Relaxed surfaces of Sm5Ir3 (P4/ncc)

Miller indices refer to the conventional cell with roughly a = 11.1 Å, c = 6.5 Å. A slab's termination, or an adsorbate's site, needn't be the most stable one. Unless it was free, the lattice is the bulk crystal's, which may come from another functional.

A (100) slab (12 Ir and 20 Sm atoms), relaxed in RPBE:
32
Lattice="6.5811 0 0 0 11.2219 0 0 0 25.7212" pbc="T T F"
Sm 4.165 7.327 7.781
Sm 0.874 9.506 7.781
Ir 1.523 0.803 8.697
Ir 4.814 4.808 8.697
Sm 0.802 6.026 9.181
Sm 4.092 10.807 9.181
Sm 6.365 2.712 9.912
Sm 3.074 2.899 9.912
Ir 2.536 8.403 9.888
Ir 5.827 8.43 9.888
Sm 4.054 6.109 11.098
Sm 0.763 10.724 11.098
Ir 4.807 1.079 11.67
Ir 1.516 4.532 11.67
Sm 0.765 7.429 12.42
Sm 4.055 9.404 12.42
Sm 2.526 1.818 13.301
Sm 5.816 3.793 13.301
Ir 5.065 6.69 14.051
Ir 1.774 10.143 14.051
Sm 5.818 0.498 14.623
Sm 2.528 5.113 14.623
Ir 0.754 2.792 15.833
Ir 4.045 2.819 15.833
Sm 3.507 8.323 15.81
Sm 0.216 8.51 15.81
Sm 2.489 0.415 16.54
Sm 5.779 5.196 16.54
Ir 1.768 6.414 17.024
Ir 5.058 10.419 17.024
Sm 5.707 1.716 17.94
Sm 2.416 3.895 17.94

A (100) slab with H added as an adsorbate (1 H, 12 Ir and 20 Sm atoms), relaxed in RPBE with the first 20 atoms held:
33
Lattice="6.5811 0 0 0 11.2219 0 0 0 25.7212" pbc="T T F"
Sm 4.165 7.327 6.531
Sm 0.874 9.506 6.531
Ir 1.523 0.803 7.447
Ir 4.814 4.808 7.447
Sm 0.802 6.026 7.931
Sm 4.092 10.807 7.931
Ir 2.536 8.403 8.638
Ir 5.827 8.43 8.638
Sm 6.365 2.712 8.662
Sm 3.074 2.899 8.662
Sm 4.054 6.109 9.848
Sm 0.763 10.724 9.848
Ir 4.807 1.079 10.42
Ir 1.516 4.532 10.42
Sm 0.765 7.429 11.17
Sm 4.055 9.404 11.17
Sm 2.526 1.818 12.051
Sm 5.816 3.793 12.051
Ir 5.065 6.69 12.801
Ir 1.774 10.143 12.801
Sm 5.829 0.492 13.378
Sm 2.539 5.13 13.367
Ir 4.044 2.78 14.48
Ir 0.772 2.793 14.558
Sm 3.524 8.339 14.575
Sm 0.224 8.49 14.556
Sm 2.494 0.422 15.305
Sm 5.807 5.16 15.399
Ir 1.802 6.39 15.772
Ir 5.076 10.431 15.771
Sm 5.688 1.853 16.685
Sm 2.595 3.905 16.697
H 4.898 4.023 17.392

A (100) slab with H added as an adsorbate (1 H, 12 Ir and 20 Sm atoms), relaxed in RPBE with the first 20 atoms held:
33
Lattice="6.5811 0 0 0 11.2219 0 0 0 25.7212" pbc="T T F"
Sm 4.165 7.327 6.531
Sm 0.874 9.506 6.531
Ir 1.523 0.803 7.447
Ir 4.814 4.808 7.447
Sm 0.802 6.026 7.931
Sm 4.092 10.807 7.931
Ir 2.536 8.403 8.638
Ir 5.827 8.43 8.638
Sm 6.365 2.712 8.662
Sm 3.074 2.899 8.662
Sm 4.054 6.109 9.848
Sm 0.763 10.724 9.848
Ir 4.807 1.079 10.42
Ir 1.516 4.532 10.42
Sm 0.765 7.429 11.17
Sm 4.055 9.404 11.17
Sm 2.526 1.818 12.051
Sm 5.816 3.793 12.051
Ir 5.065 6.69 12.801
Ir 1.774 10.143 12.801
Sm 5.86 0.52 13.317
Sm 2.522 5.102 13.376
Ir 0.762 2.783 14.575
Ir 4.062 2.814 14.579
Sm 3.489 8.298 14.572
Sm 0.184 8.53 14.559
Sm 2.514 0.396 15.281
Sm 5.773 5.186 15.299
Ir 1.75 6.36 15.78
Ir 4.969 10.367 15.804
Sm 5.702 1.642 16.692
Sm 2.407 3.866 16.701
H 4.941 10.523 17.474

A (100) slab with S added as an adsorbate (12 Ir, 1 S and 20 Sm atoms), relaxed in RPBE with the first 20 atoms held:
33
Lattice="6.5811 0 0 0 11.2219 0 0 0 25.7212" pbc="T T F"
Sm 4.165 7.327 6.531
Sm 0.874 9.506 6.531
Ir 1.523 0.803 7.447
Ir 4.814 4.808 7.447
Sm 0.802 6.026 7.931
Sm 4.092 10.807 7.931
Ir 2.536 8.403 8.638
Ir 5.827 8.43 8.638
Sm 6.365 2.712 8.662
Sm 3.074 2.899 8.662
Sm 4.054 6.109 9.848
Sm 0.763 10.724 9.848
Ir 4.807 1.079 10.42
Ir 1.516 4.532 10.42
Sm 0.765 7.429 11.17
Sm 4.055 9.404 11.17
Sm 2.526 1.818 12.051
Sm 5.816 3.793 12.051
Ir 5.065 6.69 12.801
Ir 1.774 10.143 12.801
Sm 5.817 0.492 13.388
Sm 2.534 5.104 13.381
Ir 0.799 2.784 14.541
Ir 4.034 2.771 14.476
Sm 3.507 8.326 14.55
Sm 0.206 8.488 14.551
Sm 2.511 0.417 15.283
Sm 5.805 5.154 15.434
Ir 1.805 6.401 15.754
Ir 5.052 10.378 15.77
Sm 5.714 1.827 16.719
Sm 2.586 3.937 16.796
S 5.074 4.136 18.006

A (100) slab with S added as an adsorbate (12 Ir, 1 S and 20 Sm atoms), relaxed in RPBE with the first 20 atoms held:
33
Lattice="6.5811 0 0 0 11.2219 0 0 0 25.7212" pbc="T T F"
Sm 4.165 7.327 6.531
Sm 0.874 9.506 6.531
Ir 1.523 0.803 7.447
Ir 4.814 4.808 7.447
Sm 0.802 6.026 7.931
Sm 4.092 10.807 7.931
Ir 2.536 8.403 8.638
Ir 5.827 8.43 8.638
Sm 6.365 2.712 8.662
Sm 3.074 2.899 8.662
Sm 4.054 6.109 9.848
Sm 0.763 10.724 9.848
Ir 4.807 1.079 10.42
Ir 1.516 4.532 10.42
Sm 0.765 7.429 11.17
Sm 4.055 9.404 11.17
Sm 2.526 1.818 12.051
Sm 5.816 3.793 12.051
Ir 5.065 6.69 12.801
Ir 1.774 10.143 12.801
Sm 5.788 0.486 13.4
Sm 2.539 5.098 13.391
Ir 0.809 2.764 14.506
Ir 4.042 2.793 14.536
Sm 3.509 8.334 14.539
Sm 0.203 8.486 14.552
Sm 2.498 0.415 15.288
Sm 5.783 5.146 15.444
Ir 1.815 6.421 15.739
Ir 5.058 10.366 15.785
Sm 5.71 1.815 16.72
Sm 2.248 3.911 16.836
S 6.298 4.088 18.066

A (100) slab with CH3 added as an adsorbate (1 C, 3 H, 12 Ir and 20 Sm atoms), relaxed in RPBE with the first 20 atoms held:
36
Lattice="6.5811 0 0 0 11.2219 0 0 0 25.7212" pbc="T T F"
Sm 4.165 7.327 6.531
Sm 0.874 9.506 6.531
Ir 1.523 0.803 7.447
Ir 4.814 4.808 7.447
Sm 0.802 6.026 7.931
Sm 4.092 10.807 7.931
Ir 2.536 8.403 8.638
Ir 5.827 8.43 8.638
Sm 6.365 2.712 8.662
Sm 3.074 2.899 8.662
Sm 4.054 6.109 9.848
Sm 0.763 10.724 9.848
Ir 4.807 1.079 10.42
Ir 1.516 4.532 10.42
Sm 0.765 7.429 11.17
Sm 4.055 9.404 11.17
Sm 2.526 1.818 12.051
Sm 5.816 3.793 12.051
Ir 5.065 6.69 12.801
Ir 1.774 10.143 12.801
Sm 5.812 0.51 13.401
Sm 2.531 5.112 13.403
Ir 0.759 2.796 14.583
Ir 4.057 2.807 14.563
Sm 3.516 8.327 14.577
Sm 0.225 8.505 14.565
Sm 2.469 0.412 15.267
Sm 5.83 5.202 15.261
Ir 1.79 6.412 15.801
Ir 5.042 10.433 15.782
Sm 5.596 1.81 16.784
Sm 2.542 3.836 16.761
C 4.242 3.003 18.713
H 5.25 3.386 18.994
H 4.148 2.006 19.198
H 3.566 3.647 19.317
